Relaxed surfaces of MgBi2O6 (P42/mnm)

Miller indices refer to the conventional cell with roughly a = 4.8 Å, c = 9.8 Å. A slab's termination, or an adsorbate's site, needn't be the most stable one. Unless it was free, the lattice is the bulk crystal's, which may come from another functional.

A (213) slab (24 Bi, 12 Mg and 72 O atoms), relaxed in r2SCAN:
108
Lattice="10.8291 0 0 -2.1658 11.7266 0 0 0 24.5948" pbc="T T F"
O 3.549 3.879 7.122
O 0.124 7.04 7.122
O 6.625 11.063 7.055
O 1.242 6.261 7.519
O 7.905 10.37 7.606
O 5.901 2.214 7.718
Bi 8.628 6.332 7.745
O 9.286 2.541 7.769
Bi 4.328 10.257 7.758
Bi 5.33 4.285 7.927
O 5.227 6.359 7.929
O 0.862 10.349 7.927
Mg 2.45 2.56 8.041
O 1.15 0.917 8.105
O 7.4 4.593 8.107
Mg 1.188 8.461 8.064
Bi 9.937 0.753 8.174
O 3.145 8.52 8.212
O 9.802 5.194 9.037
O 5.614 9.089 8.953
O 3.499 1.326 9.151
O 1.433 3.503 9.406
O 7.982 7.438 9.405
Mg 8.64 3.577 9.485
Bi 4.39 7.453 9.524
Mg 7.553 9.478 9.547
O 3.708 11.288 9.466
Bi 0.145 11.362 9.482
Bi 5.505 1.619 9.641
Bi 1.007 5.574 9.587
O 0.72 7.66 9.819
O 5.042 3.679 9.884
O 7.204 11.506 9.871
O 3.097 5.868 10.021
O -1.256 9.819 10.021
O 7.502 1.982 10.14
O 9.961 2.44 10.734
O 5.587 6.378 10.882
O 1.287 10.308 10.941
O 1.449 0.753 11.13
O 7.978 4.654 11.222
O 3.713 8.604 11.239
Bi 1.107 2.82 11.406
Mg 4.307 4.806 11.417
Bi 7.604 6.723 11.356
Bi -0.04 8.75 11.412
Mg 3.261 10.636 11.433
Bi 8.683 0.941 11.498
O 7.184 8.787 11.479
O 5.13 0.955 11.584
O 0.691 4.901 11.557
O 3.103 3.177 11.914
O -1.234 7.09 11.893
O 5.238 11.018 11.887
O 5.566 3.71 12.701
O 1.228 7.624 12.681
O 7.757 11.509 12.707
O 3.641 5.9 13.038
O -0.799 9.846 13.011
O 7.977 2.013 13.116
Bi 6.478 9.859 13.096
Mg 1.07 0.164 13.162
Bi 4.372 2.05 13.182
Bi 7.557 4.077 13.239
Mg 0.025 5.995 13.178
Bi 3.225 7.981 13.189
O 0.619 2.196 13.355
O 7.183 6.146 13.373
O 2.882 10.048 13.464
O 3.045 0.492 13.653
O 9.574 4.422 13.713
O 5.2 8.36 13.861
O 7.659 8.818 14.455
O 5.587 0.982 14.574
O 1.234 4.932 14.574
O -0.71 7.121 14.711
O 5.791 11.021 14.724
O 3.611 3.141 14.776
Mg 7.608 1.322 15.048
Bi 3.325 5.226 15.008
Bi -1.173 9.182 14.954
Bi -0.058 3.348 15.071
Mg 6.521 7.223 15.109
O -1.542 11.239 15.129
Bi 2.021 11.165 15.113
O 7.179 3.362 15.19
O 2.899 7.297 15.189
O 0.833 9.474 15.443
O 9.547 1.712 15.642
O 5.358 5.607 15.558
O 1.187 2.28 16.383
Bi 5.224 10.048 16.421
Mg 3.144 2.339 16.531
O 7.761 6.208 16.487
O 3.181 9.883 16.49
Mg 1.882 8.24 16.554
O 3.47 0.451 16.667
O 9.934 4.441 16.666
Bi -0.998 6.515 16.668
Bi 0.003 0.543 16.837
Bi 6.533 4.468 16.85
O 5.875 8.259 16.826
O -1.569 8.586 16.877
O 7.256 0.43 16.989
O 3.09 4.539 17.076
O 4.208 3.761 17.473
O 0.782 6.922 17.473
O 6.37 11.464 17.54

A (100) slab (12 Bi, 6 Mg and 36 O atoms), relaxed in r2SCAN:
54
Lattice="4.8429 0 0 0 9.762 0 0 0 28.4702" pbc="T T F"
O 0.698 1.664 7.113
O 0.877 4.881 7.098
O 0.698 8.098 7.113
Mg 0.085 0 8.166
Bi 0.122 3.235 8.165
Bi 0.122 6.527 8.165
O 3.8 4.881 8.937
O 3.806 1.635 9.035
O 3.806 8.127 9.035
O 1.447 0 9.674
O 1.478 3.295 9.713
O 1.478 6.467 9.713
Bi 2.452 1.631 10.605
Mg 2.464 4.881 10.608
Bi 2.452 8.131 10.605
O 3.411 0 11.547
O 3.418 3.276 11.506
O 3.418 6.486 11.506
O 0.976 1.623 12.098
O 1.002 4.881 12.096
O 0.976 8.139 12.098
Mg 0.031 0 13.017
Bi 0.03 3.254 13.026
Bi 0.03 6.508 13.026
O 3.932 1.62 13.943
O 3.932 8.142 13.943
O 3.914 4.881 13.974
O 1.492 0 14.496
O 1.511 3.261 14.527
O 1.511 6.501 14.527
Bi 2.451 1.627 15.444
Bi 2.451 8.135 15.444
Mg 2.452 4.881 15.453
O 3.423 0 16.375
O 3.397 3.258 16.372
O 3.397 6.504 16.372
O 0.99 4.881 16.923
O 0.996 1.605 16.964
O 0.996 8.157 16.964
Mg 0.042 0 17.862
Bi 0.03 3.25 17.865
Bi 0.03 6.512 17.865
O 3.899 1.586 18.757
O 3.868 4.881 18.796
O 3.899 8.176 18.757
O 1.384 3.246 19.435
O 1.384 6.516 19.435
O 1.378 0 19.534
Bi 2.544 1.646 20.305
Mg 2.507 4.881 20.305
Bi 2.544 8.116 20.305
O 3.298 0 21.372
O 3.12 3.217 21.357
O 3.12 6.545 21.357
